Relaxed structures: P21/c Ba3P14(010) on P-4m2 Ga2AsP(100) [zincblende (110)]

1 cell of Ba3P14(010) on 3 of Ga2AsP(100), with [100] along [011]; the film is strained by +4.0% and −3.9% in the plane and +0.1% along its normal. The learned potential PET-MAD placed the film on the substrate, for up to three pairs of terminations. DFT then relaxed up to 6 Å on each side of the interface, with the rest of the substrate held and the rest of the film rigid, and the same atoms of each slab alone.

The interface (18 As, 9 Ba, 36 Ga and 60 P atoms), relaxed in r2SCAN+rVV10:
123
Lattice="3.9122 5.5611 0 -7.8245 5.5611 0 0 0 57.6" pbc="T T F"
As 0 0.17 7.197
As -3.912 5.731 7.197
As 0 5.731 7.197
Ga -5.869 4.547 7.932
Ga -1.956 4.547 7.932
Ga 1.956 4.547 7.932
Ga 0.007 1.435 9.319
Ga -3.906 6.996 9.319
Ga 0.007 6.996 9.319
P -1.951 2.784 9.466
P -5.863 8.345 9.466
P -1.951 8.345 9.466
As 0.004 0.038 11.358
Ga -1.952 4.15 11.416
Ga 1.96 4.15 11.416
As -3.908 5.599 11.358
As 0.004 5.599 11.358
Ga -1.952 9.711 11.416
Ga 0 1.439 13.344
P -1.956 2.781 13.344
P 1.956 2.781 13.344
Ga -3.912 7 13.344
Ga 0 7 13.344
P -1.956 8.342 13.344
As 0 0 15.3
Ga -1.956 4.122 15.3
Ga 1.956 4.122 15.3
As -3.912 5.561 15.3
As 0 5.561 15.3
Ga -1.956 9.683 15.3
Ga 0 1.439 17.256
P -1.956 2.781 17.256
P 1.956 2.781 17.256
Ga -3.912 7 17.256
Ga 0 7 17.256
P -1.956 8.342 17.256
As 0 0 19.212
Ga -1.956 4.122 19.212
Ga 1.956 4.122 19.212
As -3.912 5.561 19.212
As 0 5.561 19.212
Ga -1.956 9.683 19.212
Ga 0 1.439 21.168
P -1.956 2.781 21.168
P 1.956 2.781 21.168
Ga -3.912 7 21.168
Ga 0 7 21.168
P -1.956 8.342 21.168
As 0 0 23.124
Ga -1.956 4.122 23.124
Ga 1.956 4.122 23.124
As -3.912 5.561 23.124
As 0 5.561 23.124
Ga -1.956 9.683 23.124
P -1.928 2.762 25.026
Ga -3.922 7.042 25.047
Ga 0.03 1.414 25.113
P 1.958 2.81 25.118
Ga 0.024 6.995 25.102
P -1.946 8.353 25.095
Ga -1.912 4.214 26.857
As -3.915 5.553 26.97
As -0.008 0.037 27.138
As 0.073 5.558 27.077
Ga -1.964 9.685 27.076
Ga 2.001 4.058 27.176
Ga -3.875 7.196 28.7
P -1.997 2.954 28.789
Ga 0.03 1.658 28.998
Ga 0.046 7.072 28.984
P -1.923 8.399 29.06
P -5.777 8.422 29.274
P -2.466 4.565 30.191
P -0.738 0.637 31.042
P 0.96 5.969 30.977
Ba -1.126 9.113 31.975
P -1.474 4.21 32.062
P -0.296 2.366 32.331
P 0.428 6.604 33.009
Ba 2.299 4.074 33.289
P -2.07 2.575 33.612
P -4.311 6.14 33.643
P -3.155 7.754 34.447
P -6.375 6.164 34.542
P -4.782 4.783 35.414
Ba -1.219 5.219 35.529
P 1.427 2.3 35.886
P -4.243 7.913 36.347
P 1.869 5.874 36.484
P -4.003 5.874 37.119
P -2.29 2.351 37.257
P -0.533 7.899 37.684
P 1.022 4.742 38.127
Ba -7.114 5.29 38.062
P -0.559 6.147 38.954
P -1.302 2.109 39.214
P 1.432 6.011 39.946
Ba -3.401 4.426 40.043
P -4.309 8.391 40.157
P -5.501 6.741 40.886
P -2.318 8.24 41.141
Ba 0.324 3.555 42.038
P -3.898 9.644 41.984
P -2.355 6.49 42.412
P -4.51 6.49 42.842
P -2.795 2.968 42.981
P -4.753 8.523 43.629
P 1.361 6.493 43.759
P -0.395 0.93 44.187
Ba -1.647 9.165 44.527
P -1.942 4.08 44.646
P -0.345 2.671 45.467
P 0.343 6.712 45.716
P -2.362 2.772 46.434
Ba 2.518 4.398 46.49
P -4.617 6.056 46.708
P -3.317 7.682 47.308
P -6.539 6.322 47.857
Ba -1.595 5.253 48.276
P -5 4.925 48.691
P 1.502 2.589 48.962
P -4.161 8.046 49.335
P -3.978 6.037 50.209

The strained slab of P21/c Ba3P14(010) alone (9 Ba and 42 P atoms), relaxed in r2SCAN+rVV10:
51
Lattice="3.9122 5.5611 0 -7.8245 5.5611 0 0 0 33.6" pbc="T T F"
P -2.808 2.762 6.651
P 1.285 6.329 7.532
P -0.463 0.678 7.888
P -1.787 3.903 8.155
Ba -1.261 9.128 8.559
P -0.266 2.508 9.011
P 0.434 6.713 9.565
P -2.185 2.786 10.17
Ba 2.4 4.41 10.32
P -4.45 6.081 10.408
P -3.225 7.692 11.133
P -6.452 6.189 11.386
P -4.849 4.767 12.208
Ba -1.22 5.251 12.257
P 1.427 2.329 12.706
P -4.227 7.915 13.09
P 1.885 5.876 13.228
P -3.987 5.876 13.862
P -2.274 2.353 14
P -0.517 7.902 14.427
Ba -7.098 5.292 14.806
P 1.038 4.744 14.87
P -0.542 6.149 15.697
P -1.285 2.112 15.957
P 1.449 6.013 16.689
Ba -3.385 4.428 16.786
P -4.292 8.393 16.9
P -5.485 6.744 17.629
P -2.302 8.242 17.884
P -3.881 9.646 18.727
Ba 0.341 3.558 18.782
P -2.339 6.493 19.155
P -4.493 6.492 19.585
P -2.778 2.971 19.724
P -4.736 8.525 20.372
P 1.378 6.495 20.502
P -0.379 0.933 20.93
Ba -1.63 9.167 21.27
P -1.925 4.083 21.39
P -0.329 2.673 22.21
P 0.359 6.715 22.459
P -2.346 2.774 23.177
Ba 2.534 4.4 23.233
P -4.6 6.059 23.451
P -3.3 7.685 24.051
P -6.522 6.324 24.601
Ba -1.579 5.256 25.019
P -4.983 4.928 25.434
P 1.518 2.592 25.705
P -4.144 8.048 26.078
P -3.962 6.04 26.952

The interface (18 As, 9 Ba, 36 Ga and 60 P atoms), relaxed in r2SCAN+rVV10:
123
Lattice="3.9122 5.5611 0 -7.8245 5.5611 0 0 0 57.6" pbc="T T F"
P -1.956 2.947 7.211
P 1.956 2.947 7.211
P -1.956 8.508 7.211
Ga -0.001 1.808 7.752
Ga -3.914 7.369 7.752
Ga -0.001 7.369 7.752
Ga -1.951 4.116 9.278
Ga 1.961 4.116 9.278
As -3.907 5.553 9.322
As 0.005 5.552 9.322
Ga -1.951 9.678 9.278
As -3.907 11.114 9.322
Ga 0.002 1.443 11.293
P -1.955 2.796 11.279
P 1.958 2.796 11.279
Ga -3.91 7.005 11.293
Ga 0.002 7.005 11.293
P -1.955 8.357 11.279
As 0 0 13.24
Ga -1.956 4.122 13.24
Ga 1.956 4.122 13.24
As -3.912 5.561 13.24
As 0 5.561 13.24
Ga -1.956 9.683 13.24
Ga 0 1.439 15.196
P -1.956 2.781 15.196
P 1.956 2.781 15.196
Ga -3.912 7 15.196
Ga 0 7 15.196
P -1.956 8.342 15.196
As 0 0 17.152
Ga -1.956 4.122 17.152
Ga 1.956 4.122 17.152
As -3.912 5.561 17.152
As 0 5.561 17.152
Ga -1.956 9.683 17.152
Ga 0 1.439 19.108
P -1.956 2.781 19.108
P 1.956 2.781 19.108
Ga -3.912 7 19.108
Ga 0 7 19.108
P -1.956 8.342 19.108
As 0 0 21.065
Ga -1.956 4.122 21.065
Ga 1.956 4.122 21.065
As -3.912 5.561 21.065
As 0 5.561 21.065
Ga -1.956 9.683 21.065
Ga 0 1.439 23.021
P -1.956 2.781 23.021
P 1.956 2.781 23.021
Ga -3.912 7 23.021
Ga 0 7 23.021
P -1.956 8.342 23.021
As 0.028 5.548 24.939
Ga -1.972 9.731 24.928
As -0.008 0.036 25.042
Ga -1.929 4.122 24.992
Ga 1.981 4.1 24.997
As -3.9 5.572 25.01
Ga 0.041 7.095 26.79
P -1.96 8.328 26.835
P -1.891 2.777 26.959
P 1.947 2.79 26.992
Ga -3.916 6.984 27.015
Ga 0.033 1.358 27.136
Ga -5.841 4.342 28.523
As -0.039 5.69 28.695
Ga 1.987 4.291 28.84
Ga -1.951 4.193 28.86
As -3.91 5.639 29.062
As -7.743 5.593 29.284
P -0.512 7.298 30.26
P -1.004 3.034 30.842
P 1.204 3.241 30.862
Ba -2.934 6.038 32.048
P 0.525 6.799 32.065
P 1.696 4.93 32.177
P -1.403 3.516 32.949
Ba 0.434 0.955 32.998
P 0.002 5.058 33.561
P -2.269 8.717 33.557
P -5.04 4.764 34.387
P -4.35 8.744 34.432
P -2.775 7.371 35.334
Ba 0.802 7.765 35.446
P 3.441 4.899 35.749
P -6.158 4.941 36.267
P -0.046 2.901 36.404
P -2.006 8.463 37.039
P -0.293 4.94 37.177
P -2.448 4.927 37.604
P -0.893 1.77 38.047
Ba -5.117 7.879 37.982
P -2.474 3.175 38.874
P 0.696 4.698 39.134
P -0.482 3.038 39.866
Ba -1.404 7.014 39.963
P -6.224 5.419 40.077
P -3.504 9.33 40.806
P -4.233 5.268 41.06
P -5.812 6.672 41.904
Ba 2.322 6.144 41.958
P -4.27 3.518 42.332
P -2.512 9.079 42.761
P -0.797 5.557 42.901
P -6.667 5.551 43.549
P -0.553 3.521 43.679
P 1.602 3.519 44.107
Ba -3.561 6.193 44.447
P 0.056 6.669 44.566
P 1.652 5.26 45.387
P -1.572 3.74 45.636
Ba 0.603 1.425 46.41
P -0.365 5.361 46.354
P -2.619 8.645 46.628
P -5.231 4.71 47.228
P -4.541 8.911 47.777
Ba 0.403 7.842 48.196
P -3.002 7.514 48.611
P 3.499 5.178 48.882
P -6.075 5.073 49.255
P -1.981 8.626 50.129
